Relaxed point defects in COAl2 (Pna21)

Each is one defect in a periodic cell, named by the atoms that it adds and removes. Nearby atoms may have rearranged, and its site needn't be the most stable one. Unless it was free, the lattice is the bulk crystal's, which may come from another functional.

One O vacancy (Al32C16O15, charge +2), relaxed in r2SCAN:
63
Lattice="-5.6028 -6.2586 5.0728 5.6028 -6.2586 5.0728 -5.6028 6.2586 5.0728" pbc="T T T"
Al 0.445 -2.382 1.934
O -0.465 -0.791 2.597
Al -0.405 -3.86 4.428
Al -3.261 0.745 4.434
Al -3.228 -2.313 4.462
Al -0.463 -0.852 4.531
C -2.27 -0.778 5.047
O 0.459 -5.478 5.07
O -2.288 -3.895 5.067
O 3.2 -3.861 5.069
C -5.035 -2.363 5.063
C 0.564 -2.348 5.06
O -5.146 0.774 5.077
O -2.369 2.357 5.072
C -5.019 3.903 5.078
Al -2.33 -7.019 6.986
Al 3.256 -6.996 7.024
Al 0.427 -5.425 7.008
Al -2.36 -3.954 7
Al 3.205 -3.957 7.011
Al -5.142 -2.398 6.99
Al 0.459 -2.424 6.965
Al -2.391 -0.739 6.952
Al -5.173 0.826 7.01
Al -2.413 2.29 6.994
Al -5.211 -5.442 7.299
O -3.256 -8.603 7.602
O 2.349 -8.618 7.61
O -0.442 -7.037 7.616
C -3.364 -5.492 7.567
C 2.227 -5.479 7.586
C -6.199 -3.883 7.621
C -0.572 -3.91 7.617
O -3.255 -2.361 7.603
O -6.042 -0.791 7.603
O -0.472 -0.81 7.568
C -3.378 0.769 7.607
C -6.181 2.345 7.583
Al -0.548 -1.058 9.416
Al -8.529 0.748 9.44
Al -0.643 -9.905 9.452
Al -3.267 -8.512 9.533
Al -0.418 -7.062 9.542
Al -3.262 -5.51 9.528
Al -0.446 -3.901 9.538
Al -8.826 -2.289 9.532
Al -3.222 -2.309 9.531
Al -5.976 -0.84 9.536
Al -3.269 0.759 9.524
Al -6.078 -3.865 9.576
C -2.225 -7.023 10.125
O -2.358 -3.906 10.143
C -5.007 -2.361 10.149
C -7.771 -0.818 10.142
O -5.168 -5.488 10.164
C -2.234 -0.751 10.157
Al -2.338 -7.023 12.05
Al -5.19 -5.444 12.116
Al -2.377 -3.946 12.066
Al -5.127 -2.374 12.069
C -6.195 -3.905 12.644
O -3.253 -8.606 12.679
C -3.376 -5.49 12.672

One O vacancy (Al32C16O15, charge +1, atomic moments summing to 0.4 μB), loosely relaxed in r2SCAN:
63
Lattice="-5.6028 -6.2586 5.0728 5.6028 -6.2586 5.0728 -5.6028 6.2586 5.0728" pbc="T T T"
O -0.461 -0.789 2.57
Al -0.425 -3.864 4.435
Al -3.261 0.74 4.444
Al -3.228 -2.304 4.47
Al -0.445 -0.84 4.502
O 0.45 -5.482 5.073
O -2.309 -3.894 5.07
O 3.207 -3.879 5.074
C -5.033 -2.362 5.064
C 0.567 -2.351 5.06
C -2.25 -0.776 5.055
O -5.152 0.776 5.077
O -2.362 2.353 5.074
C -5.025 3.91 5.07
Al -2.335 -7.014 6.985
Al 3.253 -6.996 7.01
Al 0.427 -5.425 7.012
Al -2.362 -3.956 7.002
Al 3.21 -3.959 7.009
Al -5.145 -2.394 6.989
Al 0.45 -2.407 6.976
Al -2.369 -0.741 6.97
Al -5.175 0.83 7.009
Al -2.395 2.289 7.005
Al -5.154 3.875 6.998
Al -5.204 -5.438 7.119
O -3.251 -8.607 7.606
O 2.35 -8.616 7.611
O -0.442 -7.04 7.615
C -3.369 -5.489 7.568
C 2.227 -5.481 7.595
C -6.191 -3.891 7.606
C -0.571 -3.91 7.608
O -3.251 -2.359 7.608
O -6.047 -0.784 7.606
O -0.462 -0.796 7.584
C -3.377 0.769 7.602
C -6.176 2.35 7.586
Al -0.551 -10.043 9.506
Al -3.248 -8.53 9.54
Al -0.429 -7.083 9.544
Al -3.271 -5.513 9.518
Al -6.065 -3.878 9.547
Al -0.454 -3.877 9.529
Al -8.828 -2.293 9.54
Al -3.226 -2.305 9.537
Al -0.483 -0.914 9.488
Al -5.997 -0.84 9.54
Al -8.674 0.743 9.493
Al -3.269 0.751 9.524
C -2.233 -7.019 10.129
O -2.361 -3.906 10.143
C -5.021 -2.369 10.142
C -7.79 -0.807 10.141
C -2.247 -0.763 10.149
O -5.163 -5.486 10.159
Al -2.344 -7.011 12.056
Al -5.185 -5.438 12.109
Al -2.374 -3.953 12.075
Al -5.139 -2.388 12.069
O -3.253 -8.606 12.682
C -3.373 -5.486 12.675
C -6.187 -3.908 12.659

One C vacancy (Al32C15O16, charge +4), loosely relaxed in r2SCAN:
63
Lattice="-5.6028 -6.2586 5.0728 5.6028 -6.2586 5.0728 -5.6028 6.2586 5.0728" pbc="T T T"
O -0.465 -0.745 2.547
Al -2.862 -2.419 4.235
Al -0.333 -3.862 4.486
Al -0.476 -0.836 4.482
Al -3.273 0.745 4.488
O -5.128 -5.529 5.059
O 0.488 -5.486 5.077
O -2.541 -3.948 5.095
O 3.116 -3.949 5.058
C 0.576 -2.29 5.079
C -2.348 -0.852 5.066
O -5.16 0.776 5.066
O -2.289 2.337 5.067
C -5.026 3.888 5.071
Al -2.433 -6.993 6.951
Al 3.29 -6.925 6.96
Al -5.116 -5.471 6.986
Al 0.507 -5.363 6.985
Al -2.406 -3.992 7.025
Al 3.169 -3.919 6.979
Al 0.455 -2.351 6.996
Al -2.352 -0.773 7.005
Al -5.169 0.87 7.021
Al -5.162 3.878 6.995
Al -2.329 2.344 7.058
C -6.127 -3.836 7.274
O 2.338 -8.62 7.524
O -0.35 -7.016 7.526
C -0.578 -3.904 7.55
C -3.34 0.794 7.535
O -3.252 -8.606 7.6
C 2.278 -5.451 7.643
O -3.222 -2.354 7.646
O -0.475 -0.753 7.608
C -3.372 -5.505 7.705
O -6.019 -0.729 7.659
C -6.185 2.38 7.662
Al -5.074 -2.323 7.774
Al -0.545 -6.773 9.316
Al -6.132 -3.967 9.422
Al -8.887 0.709 9.436
Al -3.249 -8.573 9.506
Al -0.439 -3.829 9.47
Al -8.834 -2.307 9.548
Al -0.429 -0.874 9.536
Al -3.281 0.706 9.459
Al -3.238 -5.576 9.622
Al -3.127 -2.327 9.609
Al -6.084 -0.736 9.605
Al -0.661 -10.337 9.758
C -5.058 -2.389 9.918
C -7.87 -0.763 10.126
C -2.228 -0.749 10.125
C -2.129 -7.161 10.159
O -5.311 -5.469 10.176
O -2.315 -3.928 10.154
Al -2.331 -4.021 12.037
Al -5.133 -2.38 11.951
Al -2.293 -7.056 12.084
Al -5.199 -5.4 12.137
C -3.364 -5.524 12.568
O -3.235 -8.608 12.695
C -6.102 -3.784 12.878

One C vacancy (Al32C15O16, charge -4), loosely relaxed in r2SCAN:
63
Lattice="-5.6028 -6.2586 5.0728 5.6028 -6.2586 5.0728 -5.6028 6.2586 5.0728" pbc="T T T"
O -0.425 -0.767 2.538
Al -3.19 -5.462 4.471
Al -0.449 -3.865 4.469
Al -0.485 -0.821 4.461
Al -3.338 0.691 4.472
Al -3.694 -2.106 4.702
O -5.069 -5.577 5.074
O 0.441 -5.51 5.073
C 0.525 -2.299 5.06
C -2.266 -0.789 5.075
O -5.157 0.887 5.119
O -2.392 2.35 5.089
C -5.052 3.921 5.078
O -2.102 -4.127 5.176
O 2.857 -3.926 5.172
Al -5.388 -2.539 6.522
Al -2.354 -6.991 6.963
Al 3.27 -6.994 6.981
Al 0.43 -5.465 7.013
Al -5.148 -5.382 6.969
Al 3.177 -4.005 6.977
Al -2.302 -3.945 7.016
Al 0.442 -2.391 6.98
Al -2.418 -0.788 6.996
Al -5.194 0.783 7.011
Al -2.374 2.266 7.024
Al -5.143 3.867 6.998
Al 0.537 -8.602 7.061
O 2.467 -8.592 7.36
O -0.546 -7 7.49
O -3.244 -8.621 7.627
C -3.356 -5.467 7.606
C 2.218 -5.523 7.632
C -6.231 -3.935 7.615
C -0.486 -3.932 7.62
O -0.378 -0.767 7.617
C -3.386 0.761 7.613
C -6.129 2.355 7.615
O -6.207 -0.656 7.682
O -2.838 -2.363 7.793
Al -0.021 -9.974 9.373
Al -3.23 -5.5 9.519
Al -0.427 -3.868 9.53
Al -6.034 -3.833 9.531
Al -8.86 -2.314 9.55
Al -6.054 -0.855 9.532
Al -0.412 -0.802 9.543
Al -3.28 0.75 9.535
Al -3.253 -8.562 9.594
Al -0.4 -7.315 9.576
Al -3.173 -2.256 9.573
C -2.245 -7.019 10.145
O -5.155 -5.477 10.126
C -5.002 -2.332 10.147
C -7.865 -0.818 10.121
C -2.194 -0.704 10.148
O -2.31 -3.909 10.153
Al -2.353 -6.968 12.08
Al -5.152 -5.434 12.057
Al -2.333 -3.925 12.104
C -6.158 -3.925 12.587
O -3.27 -8.609 12.688
C -3.36 -5.444 12.669

One C vacancy (Al32C15O16, charge +2), loosely relaxed in r2SCAN:
63
Lattice="-5.6028 -6.2586 5.0728 5.6028 -6.2586 5.0728 -5.6028 6.2586 5.0728" pbc="T T T"
O -0.454 -0.766 2.538
Al -3.337 -2.305 4.415
Al -3.265 0.744 4.449
Al -0.398 -3.833 4.452
Al -0.473 -0.859 4.468
O -5.153 -5.438 5.049
O 3.257 -3.912 5.049
C -2.311 -0.827 5.043
C -5.032 3.894 5.048
O 0.469 -5.462 5.083
O -2.571 -3.886 5.079
C 0.589 -2.318 5.072
O -5.137 0.735 5.069
O -2.325 2.344 5.063
Al -2.363 -6.991 7.001
Al 3.27 -6.977 7.003
Al -5.148 -5.437 6.999
Al 0.458 -5.388 7.012
Al -2.402 -3.982 6.996
Al 3.22 -3.942 6.984
Al 0.456 -2.371 6.994
Al -2.35 -0.748 6.975
Al -5.157 0.852 7.013
Al -2.36 2.312 7.019
Al -5.154 3.876 6.977
C -6.154 -3.885 7.491
O -3.246 -8.612 7.598
O 2.299 -8.617 7.555
O -0.379 -7.046 7.55
C 2.253 -5.459 7.604
C -0.587 -3.895 7.564
O -3.229 -2.346 7.627
O -0.468 -0.76 7.602
O -6.029 -0.744 7.644
C -3.349 0.778 7.586
C -6.169 2.362 7.617
C -3.374 -5.495 7.652
Al -5.092 -2.351 7.782
Al -3.226 -8.565 9.518
Al -0.346 -7.124 9.472
Al -6.118 -3.964 9.494
Al -0.441 -3.882 9.492
Al -8.83 -2.288 9.538
Al -0.431 -0.838 9.536
Al -8.881 0.736 9.473
Al -3.237 0.728 9.509
Al -0.492 -10.122 9.553
Al -3.203 -5.574 9.56
Al -3.122 -2.322 9.603
Al -6.078 -0.718 9.599
C -5.044 -2.355 9.919
C -2.12 -7.121 10.118
O -5.233 -5.491 10.154
O -2.335 -3.932 10.164
C -7.862 -0.752 10.151
C -2.219 -0.766 10.157
Al -5.141 -2.376 11.92
Al -2.309 -7.038 12.042
Al -5.18 -5.424 12.085
Al -2.357 -3.987 12.094
C -3.362 -5.524 12.609
O -3.228 -8.611 12.681
C -6.134 -3.839 12.678

One C vacancy (Al32C15O16, charge -2), loosely relaxed in r2SCAN:
63
Lattice="-5.6028 -6.2586 5.0728 5.6028 -6.2586 5.0728 -5.6028 6.2586 5.0728" pbc="T T T"
O -0.463 -0.757 2.537
Al 2.359 -5.492 4.455
Al -0.467 -3.86 4.47
Al -0.531 -0.864 4.46
Al -3.305 0.697 4.451
Al -3.819 -2.109 4.689
O -5.107 -5.574 5.086
O 0.456 -5.49 5.077
O 3.031 -3.903 5.128
C 0.548 -2.309 5.051
C -2.336 -0.85 5.079
O -5.174 0.874 5.098
O -2.362 2.333 5.071
C -5.043 3.921 5.086
O -2.124 -4.139 5.189
Al -2.362 -6.996 6.95
Al 3.24 -7.004 6.962
Al -5.16 -5.405 6.998
Al 0.434 -5.403 6.995
Al -2.326 -3.988 7.014
Al 3.213 -3.969 6.964
Al 0.442 -2.378 6.974
Al -5.101 -2.329 6.955
Al -2.406 -0.778 7.005
Al -5.182 0.827 7.023
Al -2.367 2.277 7.022
Al -5.153 3.871 7.006
Al 0.51 -8.593 7.064
O 2.408 -8.594 7.367
O -0.538 -6.945 7.484
C -6.172 -3.857 7.54
O -3.238 -8.622 7.613
C -3.37 -5.497 7.631
C 2.236 -5.483 7.605
C -0.53 -3.887 7.634
O -0.433 -0.771 7.602
C -3.379 0.773 7.605
C -6.16 2.357 7.613
O -3.152 -2.389 7.714
O -6.099 -0.728 7.681
Al 0.154 -10.154 9.354
Al -0.331 -7.062 9.492
Al -3.199 -5.562 9.543
Al -6.062 -3.845 9.49
Al -0.447 -3.84 9.543
Al -8.858 -2.319 9.54
Al -0.428 -0.827 9.542
Al -8.755 0.774 9.514
Al -3.234 -8.576 9.561
Al -3.222 -2.299 9.598
Al -6.04 -0.84 9.58
C -2.148 -7.095 10.149
O -5.236 -5.496 10.125
O -2.334 -3.931 10.15
C -7.858 -0.824 10.107
C -2.223 -0.749 10.115
C -5.044 -2.362 10.152
Al -5.182 -5.439 12.033
Al -2.323 -7.012 12.086
Al -2.366 -3.925 12.105
C -3.372 -5.483 12.634
O -3.262 -8.612 12.682
C -6.162 -3.912 12.653

One C vacancy (Al32C15O16, charge +3, atomic moments summing to 0.4 μB), loosely relaxed in r2SCAN:
63
Lattice="-5.6028 -6.2586 5.0728 5.6028 -6.2586 5.0728 -5.6028 6.2586 5.0728" pbc="T T T"
O -0.461 -0.758 2.543
Al -3.175 -2.339 4.349
Al -0.38 -3.84 4.46
Al -0.475 -0.852 4.468
Al -3.269 0.753 4.467
O -5.147 -5.477 5.056
O 0.475 -5.47 5.08
O -2.561 -3.904 5.076
O 3.191 -3.935 5.057
C 0.581 -2.304 5.075
C -2.323 -0.826 5.06
O -5.146 0.753 5.064
O -2.305 2.343 5.069
C -5.028 3.889 5.056
Al -2.385 -6.987 6.983
Al 3.279 -6.958 6.986
Al -5.136 -5.454 6.997
Al 0.474 -5.372 7
Al -2.402 -3.984 7.005
Al 3.197 -3.935 6.987
Al 0.457 -2.359 6.994
Al -2.347 -0.755 6.996
Al -5.154 0.859 7.013
Al -2.351 2.333 7.034
Al -5.157 3.874 6.983
C -6.141 -3.861 7.407
O 2.316 -8.619 7.546
O -0.371 -7.031 7.54
O -3.246 -8.606 7.599
C 2.261 -5.459 7.622
C -0.584 -3.892 7.556
O -3.225 -2.348 7.631
O -0.47 -0.752 7.606
O -6.021 -0.737 7.647
C -3.338 0.789 7.568
C -6.166 2.363 7.628
C -3.373 -5.496 7.674
Al -5.08 -2.334 7.782
Al -0.405 -6.999 9.411
Al -3.241 -8.573 9.511
Al -6.121 -3.964 9.456
Al -0.442 -3.863 9.481
Al -8.831 -2.293 9.542
Al -0.434 -0.86 9.536
Al -8.882 0.722 9.455
Al -3.265 0.712 9.492
Al -0.59 -10.242 9.637
Al -3.207 -5.574 9.583
Al -3.124 -2.329 9.603
Al -6.079 -0.723 9.598
C -5.05 -2.371 9.92
C -2.12 -7.148 10.135
C -7.863 -0.754 10.142
C -2.226 -0.764 10.144
O -5.271 -5.481 10.166
O -2.327 -3.934 10.16
Al -5.136 -2.371 11.925
Al -2.299 -7.047 12.06
Al -5.182 -5.415 12.105
Al -2.34 -4 12.074
C -3.359 -5.524 12.591
O -3.228 -8.61 12.687
C -6.117 -3.81 12.764

One C vacancy (Al32C15O16, charge -3, atomic moments summing to 0.4 μB), loosely relaxed in r2SCAN:
63
Lattice="-5.6028 -6.2586 5.0728 5.6028 -6.2586 5.0728 -5.6028 6.2586 5.0728" pbc="T T T"
O -0.445 -0.759 2.54
Al -3.2 -5.446 4.45
Al -0.448 -3.862 4.464
Al -0.5 -0.839 4.464
Al -3.314 0.687 4.457
Al -3.704 -2.154 4.643
C 0.547 -2.304 5.048
O -5.109 -5.558 5.086
O 0.45 -5.5 5.076
O 2.948 -3.924 5.144
C -2.297 -0.829 5.07
O -5.171 0.851 5.093
O -2.373 2.341 5.082
C -5.049 3.916 5.08
O -2.121 -4.101 5.172
Al -5.275 -2.384 6.72
Al -2.357 -6.99 6.955
Al 3.26 -6.999 6.97
Al -5.156 -5.382 6.989
Al 0.435 -5.431 7.009
Al -2.321 -3.962 7.016
Al 3.196 -3.982 6.968
Al 0.442 -2.382 6.97
Al -2.408 -0.793 6.996
Al -5.183 0.792 7.009
Al -2.365 2.274 7.029
Al -5.149 3.866 7.002
Al 0.52 -8.606 7.08
O 2.447 -8.598 7.39
O -0.536 -6.971 7.498
O -3.246 -8.619 7.615
C -3.363 -5.483 7.62
C 2.234 -5.502 7.615
C -6.204 -3.883 7.582
C -0.51 -3.905 7.621
O -0.416 -0.772 7.614
C -3.378 0.762 7.598
C -6.14 2.343 7.609
O -3.004 -2.38 7.746
O -6.143 -0.73 7.672
Al 0.044 -10.015 9.42
Al -0.335 -7.195 9.54
Al -3.218 -5.54 9.535
Al -0.44 -3.86 9.531
Al -6.049 -3.833 9.515
Al -8.859 -2.309 9.548
Al -0.425 -0.813 9.549
Al -3.264 0.751 9.521
Al -3.233 -8.572 9.571
Al -3.209 -2.282 9.58
Al -6.05 -0.851 9.566
C -2.186 -7.064 10.145
O -5.198 -5.481 10.134
C -7.87 -0.798 10.108
C -2.217 -0.735 10.129
O -2.322 -3.924 10.15
C -5.026 -2.345 10.171
Al -2.345 -6.996 12.077
Al -5.171 -5.429 12.063
Al -2.345 -3.935 12.1
C -3.363 -5.471 12.643
C -6.163 -3.916 12.65
O -3.27 -8.61 12.686

One C vacancy (Al32C15O16, charge -5, atomic moments summing to 0.3 μB), loosely relaxed in r2SCAN:
63
Lattice="-5.6028 -6.2586 5.0728 5.6028 -6.2586 5.0728 -5.6028 6.2586 5.0728" pbc="T T T"
O -0.432 -0.771 2.538
Al -3.213 -5.411 4.421
Al 2.324 -5.495 4.465
Al -0.436 -3.853 4.468
Al -0.483 -0.818 4.452
Al -3.364 0.66 4.477
Al -3.613 -2.229 4.721
O -5.071 -5.609 5.072
O 0.446 -5.488 5.078
C 0.528 -2.288 5.062
C -2.267 -0.807 5.08
O -5.14 0.894 5.143
O -2.405 2.352 5.096
C -5.066 3.911 5.067
O -2.086 -4.107 5.169
O 2.839 -3.919 5.188
Al -5.337 -2.645 6.533
Al -2.351 -6.971 6.953
Al 3.272 -6.978 6.981
Al 0.412 -5.462 7.018
Al -5.133 -5.355 6.954
Al 3.167 -4.004 6.988
Al -2.357 -3.911 7.008
Al 0.439 -2.39 6.982
Al -2.426 -0.781 7.004
Al -5.199 0.8 7.03
Al -2.373 2.276 7.018
Al -5.147 3.881 6.987
Al 0.526 -8.578 7.054
O 2.461 -8.582 7.285
O -0.545 -6.993 7.399
O -3.249 -8.617 7.622
C -3.356 -5.467 7.619
C 2.203 -5.526 7.64
C -0.511 -3.926 7.61
O -0.374 -0.765 7.617
C -3.382 0.776 7.616
C -6.134 2.385 7.616
C -6.26 -3.972 7.65
O -2.807 -2.326 7.848
O -6.235 -0.538 7.767
Al 0.07 -10.016 9.322
Al -3.223 -5.511 9.524
Al -0.43 -3.885 9.521
Al -6.043 -3.83 9.549
Al -8.87 -2.304 9.549
Al -0.419 -0.808 9.541
Al -3.251 -8.561 9.587
Al -3.177 -2.24 9.608
Al -6.081 -0.828 9.559
Al -0.391 -7.452 9.704
C -2.242 -7.033 10.129
O -5.152 -5.487 10.12
C -5.017 -2.316 10.134
C -7.905 -0.79 10.114
O -2.308 -3.91 10.15
C -2.193 -0.679 10.154
Al -5.141 -5.444 12.038
Al -2.304 -6.993 12.066
Al -2.339 -3.926 12.1
C -3.346 -5.474 12.612
C -6.15 -3.932 12.552
O -3.272 -8.618 12.692

One C vacancy (Al32C15O16, charge +1, atomic moments summing to 0.4 μB), loosely relaxed in r2SCAN:
63
Lattice="-5.6028 -6.2586 5.0728 5.6028 -6.2586 5.0728 -5.6028 6.2586 5.0728" pbc="T T T"
O -0.458 -0.774 2.551
Al -3.297 0.699 4.446
Al -0.483 -3.816 4.465
Al -3.513 -2.297 4.45
Al -0.485 -0.873 4.483
C -2.326 -0.866 5.049
O -5.148 -5.516 5.069
O 0.457 -5.456 5.073
O -2.419 -3.912 5.066
O 3.297 -3.908 5.058
C 0.601 -2.33 5.063
O -5.15 0.821 5.097
O -2.343 2.329 5.071
C -5.03 3.905 5.057
Al -2.363 -6.989 6.967
Al 3.255 -6.994 7.018
Al -5.153 -5.447 7.004
Al 0.445 -5.374 6.986
Al -2.385 -3.977 6.986
Al 3.229 -3.955 6.982
Al 0.463 -2.367 6.986
Al -2.353 -0.747 6.973
Al -5.154 0.868 7.019
Al -2.356 2.309 7.025
Al -5.154 3.873 6.986
O 2.285 -8.619 7.54
O -0.446 -7.004 7.457
C -6.166 -3.916 7.541
O -3.241 -8.611 7.596
C -3.368 -5.492 7.639
C 2.237 -5.464 7.594
C -0.58 -3.88 7.581
O -3.23 -2.351 7.634
O -6.02 -0.75 7.633
O -0.466 -0.757 7.609
C -3.345 0.779 7.598
C -6.175 2.367 7.617
Al -5.098 -2.374 7.767
Al -0.294 -7.065 9.417
Al -3.199 -8.571 9.522
Al -6.132 -3.973 9.521
Al -0.439 -3.86 9.508
Al -8.836 -2.301 9.531
Al -0.435 -0.841 9.549
Al -8.869 0.745 9.476
Al -3.224 0.744 9.521
Al -0.354 -10.105 9.57
Al -3.19 -5.577 9.553
Al -3.136 -2.318 9.605
Al -6.073 -0.723 9.592
C -5.052 -2.361 9.921
C -2.085 -7.114 10.101
C -7.866 -0.767 10.119
O -5.234 -5.502 10.164
O -2.342 -3.926 10.162
C -2.227 -0.77 10.167
Al -5.152 -2.356 11.928
Al -2.296 -7.034 12.03
Al -5.177 -5.419 12.093
Al -2.367 -3.972 12.102
C -3.357 -5.524 12.605
O -3.224 -8.615 12.67
C -6.13 -3.834 12.678

One C vacancy (Al32C15O16, charge -1, atomic moments summing to 0.4 μB), loosely relaxed in r2SCAN:
63
Lattice="-5.6028 -6.2586 5.0728 5.6028 -6.2586 5.0728 -5.6028 6.2586 5.0728" pbc="T T T"
O -0.469 -0.77 2.558
Al -3.302 0.692 4.443
Al -0.487 -3.851 4.464
Al -3.728 -2.154 4.478
Al -0.509 -0.867 4.494
C 0.592 -2.332 5.048
O -5.138 -5.548 5.1
O 0.461 -5.473 5.064
O -2.26 -4.044 5.12
O 3.254 -3.909 5.091
C -2.339 -0.871 5.073
O -5.157 0.867 5.096
O -2.343 2.329 5.078
C -5.031 3.916 5.08
Al -2.37 -6.984 6.926
Al 3.242 -7.016 6.99
Al -5.16 -5.437 7.028
Al 0.428 -5.378 6.976
Al -2.36 -3.98 6.99
Al 3.233 -3.963 6.994
Al -5.089 -2.386 6.961
Al 0.459 -2.365 6.975
Al -2.38 -0.767 6.996
Al -5.163 0.839 7.021
Al -2.352 2.297 7.027
Al -5.15 3.866 7.004
Al 0.458 -8.585 7.058
O -0.548 -6.922 7.447
O 2.381 -8.618 7.541
O -3.237 -8.611 7.6
C -3.368 -5.5 7.642
C 2.233 -5.475 7.584
C -6.162 -3.884 7.563
C -0.558 -3.866 7.606
O -6.034 -0.768 7.642
O -0.445 -0.759 7.611
C -3.355 0.78 7.604
C -6.162 2.353 7.611
O -3.223 -2.375 7.664
Al -0.286 -7.043 9.408
Al -3.19 -8.571 9.538
Al -6.054 -3.862 9.509
Al -0.449 -3.837 9.528
Al -8.843 -2.317 9.539
Al -3.229 0.746 9.527
Al -8.821 0.759 9.485
Al -0.245 -10.117 9.588
Al -3.178 -5.575 9.559
Al -3.24 -2.312 9.581
Al -6.026 -0.839 9.569
Al -0.432 -0.839 9.553
C -2.086 -7.112 10.135
C -7.853 -0.796 10.08
C -2.233 -0.785 10.136
O -5.247 -5.493 10.166
O -2.336 -3.926 10.155
C -5.044 -2.367 10.174
Al -2.292 -7.021 12.071
Al -5.181 -5.401 12.089
Al -2.363 -3.944 12.104
C -3.359 -5.502 12.61
O -3.241 -8.619 12.674
C -6.158 -3.872 12.743

One Al vacancy (Al31C16O16, charge -3), loosely relaxed in r2SCAN:
63
Lattice="-5.6028 -6.2586 5.0728 5.6028 -6.2586 5.0728 -5.6028 6.2586 5.0728" pbc="T T T"
O -0.407 -0.789 2.542
Al -0.44 -3.87 4.448
Al -3.174 -2.272 4.427
Al -3.264 0.727 4.443
Al -0.419 -0.804 4.464
O -5.136 -5.471 5.086
O 0.431 -5.475 5.077
O -2.335 -3.89 5.089
O 3.206 -3.899 5.081
C 0.562 -2.343 5.062
C -2.211 -0.753 5.09
O -5.185 0.766 5.092
O -2.484 2.356 5.092
C -5.062 3.915 5.065
Al -2.376 -6.975 6.963
Al 3.3 -6.974 6.976
Al 0.394 -5.467 6.992
Al -5.167 -5.321 7.037
Al 3.215 -3.992 7.047
Al 0.456 -2.398 6.989
Al -2.365 -0.764 7.02
Al -2.443 2.247 6.983
Al -5.154 3.877 6.989
Al -2.358 -3.915 7.06
Al -5.219 0.771 7.056
Al 0.427 -8.689 7.322
O -3.266 -8.605 7.617
O 2.619 -8.596 7.578
O -0.603 -6.943 7.577
C -3.361 -5.459 7.608
C 2.182 -5.529 7.597
C -6.251 -3.955 7.639
C -0.529 -3.925 7.591
O -0.395 -0.797 7.62
C -3.418 0.739 7.611
C -6.126 2.36 7.603
O -2.94 -2.337 7.727
O -6.213 -0.592 7.712
Al -0.481 -10.157 9.488
C 0.589 -8.616 9.483
Al -0.456 -7.089 9.533
Al -3.236 -5.517 9.531
Al -0.445 -3.872 9.512
Al -5.973 -3.817 9.485
Al -3.249 -2.254 9.544
Al -6.049 -0.896 9.517
Al -0.427 -0.811 9.546
Al -3.274 0.742 9.519
Al -8.857 0.771 9.516
Al -3.232 -8.546 9.564
Al -8.863 -2.299 9.551
O -2.32 -3.911 10.148
C -7.872 -0.776 10.123
C -2.217 -0.728 10.136
C -2.242 -7.033 10.171
O -5.095 -5.501 10.151
C -5.017 -2.343 10.316
Al -2.309 -6.987 12.11
Al -5.171 -5.437 12.063
Al -2.316 -3.949 12.076
C -6.281 -4.044 12.627
O -3.289 -8.61 12.695
C -3.371 -5.442 12.665

One Al vacancy (Al31C16O16, charge -2, atomic moments summing to 0.5 μB), loosely relaxed in r2SCAN:
63
Lattice="-5.6028 -6.2586 5.0728 5.6028 -6.2586 5.0728 -5.6028 6.2586 5.0728" pbc="T T T"
O -0.413 -0.768 2.543
Al -3.248 -5.48 4.446
Al -0.44 -3.873 4.448
Al -3.189 -2.284 4.449
Al -0.421 -0.827 4.476
Al -3.276 0.725 4.455
O -5.156 -5.472 5.084
O 0.448 -5.474 5.08
O -2.326 -3.89 5.091
O 3.231 -3.889 5.068
C 0.573 -2.353 5.062
C -2.216 -0.757 5.08
O -5.174 0.763 5.089
O -2.443 2.36 5.08
C -5.053 3.91 5.063
Al -2.352 -6.965 6.97
Al 3.287 -6.985 6.971
Al 0.426 -5.455 6.995
Al -5.14 -5.389 7.009
Al 3.17 -3.931 6.99
Al 0.451 -2.395 6.987
Al -2.374 -0.765 7.011
Al -2.449 2.259 6.987
Al -5.152 3.875 6.986
Al -2.34 -3.908 7.052
Al -5.225 0.771 7.055
Al 0.449 -8.676 7.298
O -3.258 -8.6 7.611
O 2.55 -8.591 7.58
O -0.549 -6.955 7.583
C 2.234 -5.496 7.6
C -3.354 -5.445 7.604
C -0.515 -3.929 7.595
O -0.401 -0.798 7.618
C -3.417 0.747 7.603
C -6.139 2.366 7.601
C -6.31 -4.069 7.731
O -2.946 -2.339 7.718
O -6.215 -0.613 7.703
Al -0.48 -10.172 9.422
Al -3.23 -8.53 9.546
Al -0.449 -7.099 9.549
Al -3.24 -5.501 9.528
Al -0.445 -3.876 9.516
Al -8.857 -2.282 9.55
Al -3.245 -2.258 9.533
Al -6.046 -0.88 9.518
Al -0.433 -0.825 9.542
Al -3.275 0.738 9.511
C 0.575 -8.645 9.578
Al -6.042 -3.842 9.646
O -5.118 -5.507 10.147
O -2.326 -3.904 10.147
C -7.865 -0.766 10.13
C -2.22 -0.73 10.137
C -2.244 -7.019 10.158
C -5.018 -2.337 10.285
Al -2.316 -6.953 12.095
Al -5.171 -5.455 12.063
Al -2.332 -3.94 12.074
C -6.266 -4.025 12.569
O -3.266 -8.592 12.684
C -3.379 -5.433 12.67
